Relaxed surfaces of Mo9Se11 (Cmcm)

Miller indices refer to the conventional cell with roughly a = 11.9 Å, b = 13.4 Å, c = 11.4 Å. A slab's termination, or an adsorbate's site, needn't be the most stable one. Unless it was free, the lattice is the bulk crystal's, which may come from another functional.

A (010) slab with H added as an adsorbate (1 H, 36 Mo and 44 Se atoms), relaxed in r2SCAN with the first 40 atoms held:
81
Lattice="11.22 0 0 0 12.0636 0 0 0 27.4482" pbc="T T F"
Se 8.415 0 5.99
Se 2.805 3.976 6.459
Se 2.805 8.088 6.459
Se 5.845 2.126 7.357
Se 10.985 2.126 7.357
Se 5.845 9.937 7.357
Se 10.985 9.937 7.357
Mo 8.415 2.22 7.453
Mo 8.415 9.844 7.453
Se 0.207 6.032 7.944
Mo 2.805 6.032 7.894
Se 5.403 6.032 7.944
Mo 7.07 0 8.226
Mo 9.76 0 8.226
Mo 1.49 3.687 8.636
Mo 4.12 3.687 8.636
Mo 1.49 8.377 8.636
Mo 4.12 8.377 8.636
Se 8.415 4.292 8.785
Se 8.415 7.772 8.785
Se 2.805 1.714 9.46
Se 2.805 10.35 9.46
Mo 7.092 2.28 9.68
Mo 9.738 2.28 9.68
Mo 7.092 9.784 9.68
Mo 9.738 9.784 9.68
Mo 1.454 6.032 10.166
Mo 4.156 6.032 10.166
Se 5.833 0 10.462
Se 10.997 0 10.462
Mo 8.415 0 10.572
Mo 2.805 3.773 10.924
Se 0.205 3.92 10.896
Se 5.405 3.92 10.896
Se 0.205 8.143 10.896
Se 5.405 8.143 10.896
Mo 2.805 8.29 10.924
Se 8.415 2.15 11.906
Se 8.415 9.914 11.906
Se 2.805 6.032 12.372
Se 8.415 6.019 12.578
Se 2.805 9.911 13.045
Se 2.805 2.164 13.052
Mo 8.415 3.76 14.029
Se 5.849 3.886 14.05
Se 10.981 3.886 14.05
Se 5.818 8.137 14.046
Se 11.012 8.137 14.046
Mo 8.415 8.283 14.017
Mo 2.805 -0.001 14.39
Se 0.215 0.001 14.482
Se 5.395 0.001 14.482
Mo 7.065 6.029 14.788
Mo 9.765 6.029 14.788
Mo 1.449 2.248 15.279
Mo 4.161 2.248 15.279
Mo 1.481 9.788 15.268
Mo 4.129 9.788 15.268
Se 8.415 1.714 15.502
Se 8.415 10.349 15.473
Se 2.805 4.295 15.91
Se 2.805 7.773 16.145
Mo 7.108 3.691 16.341
Mo 9.722 3.691 16.341
Mo 7.102 8.377 16.308
Mo 9.728 8.377 16.308
Mo 1.444 0.011 16.731
Mo 4.166 0.011 16.731
Se 5.82 6.05 17.017
Se 11.01 6.05 17.017
Mo 8.415 6.042 17.058
Mo 2.805 2.166 17.508
H 2.805 4.17 17.492
Mo 2.805 9.844 17.481
Se 0.23 2.136 17.606
Se 5.38 2.136 17.606
Se 0.233 9.939 17.592
Se 5.377 9.939 17.592
Se 8.415 4.004 18.517
Se 8.415 8.106 18.488
Se 2.805 0 18.957

A (010) slab with H added as an adsorbate (1 H, 36 Mo and 44 Se atoms), relaxed in r2SCAN with the first 40 atoms held:
81
Lattice="11.22 0 0 0 12.0636 0 0 0 27.4482" pbc="T T F"
Se 8.415 0 5.99
Se 2.805 3.976 6.459
Se 2.805 8.088 6.459
Se 5.845 2.126 7.357
Se 10.985 2.126 7.357
Se 5.845 9.937 7.357
Se 10.985 9.937 7.357
Mo 8.415 2.22 7.453
Mo 8.415 9.844 7.453
Se 0.207 6.032 7.944
Mo 2.805 6.032 7.894
Se 5.403 6.032 7.944
Mo 7.07 0 8.226
Mo 9.76 0 8.226
Mo 1.49 3.687 8.636
Mo 4.12 3.687 8.636
Mo 1.49 8.377 8.636
Mo 4.12 8.377 8.636
Se 8.415 4.292 8.785
Se 8.415 7.772 8.785
Se 2.805 1.714 9.46
Se 2.805 10.35 9.46
Mo 7.092 2.28 9.68
Mo 9.738 2.28 9.68
Mo 7.092 9.784 9.68
Mo 9.738 9.784 9.68
Mo 1.454 6.032 10.166
Mo 4.156 6.032 10.166
Se 5.833 0 10.462
Se 10.997 0 10.462
Mo 8.415 0 10.572
Mo 2.805 3.773 10.924
Se 0.205 3.92 10.896
Se 5.405 3.92 10.896
Se 0.205 8.143 10.896
Se 5.405 8.143 10.896
Mo 2.805 8.29 10.924
Se 8.415 2.15 11.906
Se 8.415 9.914 11.906
Se 2.805 6.032 12.372
Se 8.412 6.021 12.595
Se 2.798 2.174 13.043
Se 2.8 9.954 12.987
Mo 8.439 3.751 14.014
Se 11.014 3.902 14.016
Se 11.051 8.113 14.042
Se 5.823 3.902 14.096
Se 5.81 8.12 14.063
Mo 8.424 8.266 14.073
Mo 2.778 0.016 14.35
Se 0.204 0.009 14.475
Se 5.36 0.005 14.464
Mo 7.077 6.012 14.812
Mo 9.797 6.015 14.777
Mo 1.474 9.8 15.228
Mo 4.088 9.79 15.213
Mo 1.465 2.285 15.276
Mo 4.114 2.273 15.272
Se 8.399 1.692 15.472
Se 8.434 10.291 15.648
Se 2.801 7.771 16.115
Se 2.796 4.285 16.173
Mo 7.114 3.619 16.329
Mo 9.735 3.72 16.304
Mo 7.101 8.266 16.289
Mo 9.766 8.283 16.297
Mo 4.118 12.044 16.701
Mo 1.439 12.055 16.708
Se 11.02 5.994 17.029
Mo 8.433 5.967 17.066
Se 5.845 6.076 17.068
Mo 2.793 2.2 17.491
Mo 2.788 9.821 17.468
Se 0.211 2.116 17.584
Se 5.362 2.094 17.597
Se 0.249 9.914 17.574
Se 5.332 9.906 17.557
H 7.312 8.705 18.41
Se 8.363 3.903 18.503
Se 8.646 8.01 18.648
Se 2.783 12.039 18.944

A (010) slab with H added as an adsorbate (1 H, 36 Mo and 44 Se atoms), relaxed in r2SCAN with the first 40 atoms held:
81
Lattice="11.22 0 0 0 12.0636 0 0 0 27.4482" pbc="T T F"
Se 8.415 0 5.99
Se 2.805 3.976 6.459
Se 2.805 8.088 6.459
Se 5.845 2.126 7.357
Se 10.985 2.126 7.357
Se 5.845 9.937 7.357
Se 10.985 9.937 7.357
Mo 8.415 2.22 7.453
Mo 8.415 9.844 7.453
Se 0.207 6.032 7.944
Mo 2.805 6.032 7.894
Se 5.403 6.032 7.944
Mo 7.07 0 8.226
Mo 9.76 0 8.226
Mo 1.49 3.687 8.636
Mo 4.12 3.687 8.636
Mo 1.49 8.377 8.636
Mo 4.12 8.377 8.636
Se 8.415 4.292 8.785
Se 8.415 7.772 8.785
Se 2.805 1.714 9.46
Se 2.805 10.35 9.46
Mo 7.092 2.28 9.68
Mo 9.738 2.28 9.68
Mo 7.092 9.784 9.68
Mo 9.738 9.784 9.68
Mo 1.454 6.032 10.166
Mo 4.156 6.032 10.166
Se 5.833 0 10.462
Se 10.997 0 10.462
Mo 8.415 0 10.572
Mo 2.805 3.773 10.924
Se 0.205 3.92 10.896
Se 5.405 3.92 10.896
Se 0.205 8.143 10.896
Se 5.405 8.143 10.896
Mo 2.805 8.29 10.924
Se 8.415 2.15 11.906
Se 8.415 9.914 11.906
Se 2.805 6.032 12.372
Se 8.415 6.032 12.629
Se 2.805 2.152 13.037
Se 2.805 9.912 13.037
Mo 8.415 3.76 14.039
Se 5.821 3.929 14.034
Se 11.009 3.929 14.034
Se 5.821 8.135 14.034
Se 11.009 8.135 14.034
Mo 8.415 8.304 14.039
Mo 2.805 0 14.364
Se 0.22 0 14.484
Se 5.39 0 14.484
Mo 7.049 6.032 14.84
Mo 9.781 6.032 14.84
Mo 1.48 2.283 15.265
Mo 4.13 2.283 15.265
Mo 1.48 9.78 15.265
Mo 4.13 9.78 15.265
Se 8.415 1.735 15.508
Se 8.415 10.329 15.508
Se 2.805 4.295 16.149
Se 2.805 7.769 16.149
Mo 7.099 3.743 16.321
Mo 9.731 3.743 16.321
Mo 7.099 8.321 16.321
Mo 9.731 8.321 16.321
Mo 1.46 0 16.712
Mo 4.15 0 16.712
Se 5.829 6.032 17.085
Se 11.001 6.032 17.085
Mo 8.415 6.032 17.197
Mo 2.805 2.222 17.481
Mo 2.805 9.841 17.481
Se 0.234 2.128 17.579
Se 5.376 2.128 17.579
Se 0.234 9.935 17.579
Se 5.376 9.935 17.579
Se 8.415 3.85 18.501
Se 8.415 8.213 18.501
Se 2.805 0 18.945
H 8.415 6.032 18.936

A (010) slab with S added as an adsorbate (36 Mo, 1 S and 44 Se atoms), relaxed in r2SCAN with the first 40 atoms held:
81
Lattice="11.22 0 0 0 12.0636 0 0 0 27.4482" pbc="T T F"
Se 8.415 0 5.99
Se 2.805 3.976 6.459
Se 2.805 8.088 6.459
Se 5.845 2.126 7.357
Se 10.985 2.126 7.357
Se 5.845 9.937 7.357
Se 10.985 9.937 7.357
Mo 8.415 2.22 7.453
Mo 8.415 9.844 7.453
Se 0.207 6.032 7.944
Mo 2.805 6.032 7.894
Se 5.403 6.032 7.944
Mo 7.07 0 8.226
Mo 9.76 0 8.226
Mo 1.49 3.687 8.636
Mo 4.12 3.687 8.636
Mo 1.49 8.377 8.636
Mo 4.12 8.377 8.636
Se 8.415 4.292 8.785
Se 8.415 7.772 8.785
Se 2.805 1.714 9.46
Se 2.805 10.35 9.46
Mo 7.092 2.28 9.68
Mo 9.738 2.28 9.68
Mo 7.092 9.784 9.68
Mo 9.738 9.784 9.68
Mo 1.454 6.032 10.166
Mo 4.156 6.032 10.166
Se 5.833 0 10.462
Se 10.997 0 10.462
Mo 8.415 0 10.572
Mo 2.805 3.773 10.924
Se 0.205 3.92 10.896
Se 5.405 3.92 10.896
Se 0.205 8.143 10.896
Se 5.405 8.143 10.896
Mo 2.805 8.29 10.924
Se 8.415 2.15 11.906
Se 8.415 9.914 11.906
Se 2.805 6.032 12.372
Se 8.415 6.067 12.589
Se 2.805 2.156 13.025
Se 2.805 9.913 13.021
Mo 8.415 3.779 14.014
Se 5.826 3.924 14.032
Se 11.004 3.924 14.032
Se 5.821 8.191 14.054
Se 11.009 8.191 14.054
Mo 8.415 8.309 14.074
Mo 2.805 0.005 14.388
Se 0.212 0.007 14.5
Se 5.398 0.007 14.5
Mo 7.064 6.034 14.79
Mo 9.766 6.034 14.79
Mo 1.483 9.824 15.24
Mo 4.127 9.824 15.24
Mo 1.487 2.263 15.25
Mo 4.123 2.263 15.25
Se 8.415 1.718 15.463
Se 8.415 10.327 15.653
Se 2.805 4.294 16.076
Se 2.805 7.921 16.224
Mo 7.106 3.696 16.307
Mo 9.724 3.696 16.307
Mo 7.074 8.32 16.338
Mo 9.756 8.32 16.338
Mo 1.461 12.022 16.738
Mo 4.149 12.022 16.738
Se 5.819 6.026 17.028
Se 11.011 6.026 17.028
Mo 8.415 5.999 17.075
Mo 2.805 2.227 17.44
Se 0.223 2.084 17.541
Se 5.387 2.084 17.541
Se 0.278 9.914 17.568
Se 5.332 9.914 17.568
Mo 2.805 9.656 18.077
Se 8.415 3.926 18.494
Se 8.415 8.113 18.505
Se 2.805 0.007 18.967
S 2.805 8.599 19.906

A (010) slab (36 Mo and 44 Se atoms), relaxed in r2SCAN with the first 40 atoms held:
80
Lattice="11.22 0 0 0 12.0636 0 0 0 27.4482" pbc="T T F"
Se 8.415 0 5.99
Se 2.805 3.976 6.459
Se 2.805 8.088 6.459
Se 5.845 2.126 7.357
Se 10.985 2.126 7.357
Se 5.845 9.937 7.357
Se 10.985 9.937 7.357
Mo 8.415 2.22 7.453
Mo 8.415 9.844 7.453
Se 0.207 6.032 7.944
Mo 2.805 6.032 7.894
Se 5.403 6.032 7.944
Mo 7.07 0 8.226
Mo 9.76 0 8.226
Mo 1.49 3.687 8.636
Mo 4.12 3.687 8.636
Mo 1.49 8.377 8.636
Mo 4.12 8.377 8.636
Se 8.415 4.292 8.785
Se 8.415 7.772 8.785
Se 2.805 1.714 9.46
Se 2.805 10.35 9.46
Mo 7.092 2.28 9.68
Mo 9.738 2.28 9.68
Mo 7.092 9.784 9.68
Mo 9.738 9.784 9.68
Mo 1.454 6.032 10.166
Mo 4.156 6.032 10.166
Se 5.833 0 10.462
Se 10.997 0 10.462
Mo 8.415 0 10.572
Mo 2.805 3.773 10.924
Se 0.205 3.92 10.896
Se 5.405 3.92 10.896
Se 0.205 8.143 10.896
Se 5.405 8.143 10.896
Mo 2.805 8.29 10.924
Se 8.415 2.15 11.906
Se 8.415 9.914 11.906
Se 2.805 6.032 12.372
Se 8.415 6.034 12.581
Se 2.805 2.148 13.038
Se 2.805 9.917 13.04
Mo 8.415 3.776 14.025
Mo 8.415 8.291 14.023
Se 5.811 3.929 14.053
Se 11.019 3.929 14.053
Se 5.813 8.142 14.055
Se 11.017 8.142 14.055
Mo 2.805 0.002 14.375
Se 0.224 0.001 14.485
Se 5.386 0.001 14.485
Mo 7.066 6.035 14.788
Mo 9.764 6.035 14.788
Mo 1.483 2.283 15.264
Mo 4.127 2.283 15.264
Mo 1.483 9.786 15.267
Mo 4.127 9.786 15.267
Se 8.415 1.713 15.497
Se 8.415 10.353 15.483
Se 2.805 4.297 16.16
Se 2.805 7.774 16.165
Mo 7.096 3.686 16.302
Mo 9.734 3.686 16.302
Mo 7.1 8.381 16.31
Mo 9.73 8.381 16.31
Mo 1.46 0.003 16.721
Mo 4.15 0.003 16.721
Se 5.818 6.031 17.012
Se 11.012 6.031 17.012
Mo 8.415 6.035 17.063
Mo 2.805 2.226 17.492
Mo 2.805 9.847 17.495
Se 0.236 2.128 17.589
Se 5.374 2.128 17.589
Se 0.234 9.942 17.59
Se 5.376 9.942 17.59
Se 8.415 3.968 18.48
Se 8.415 8.091 18.488
Se 2.805 0.006 18.956
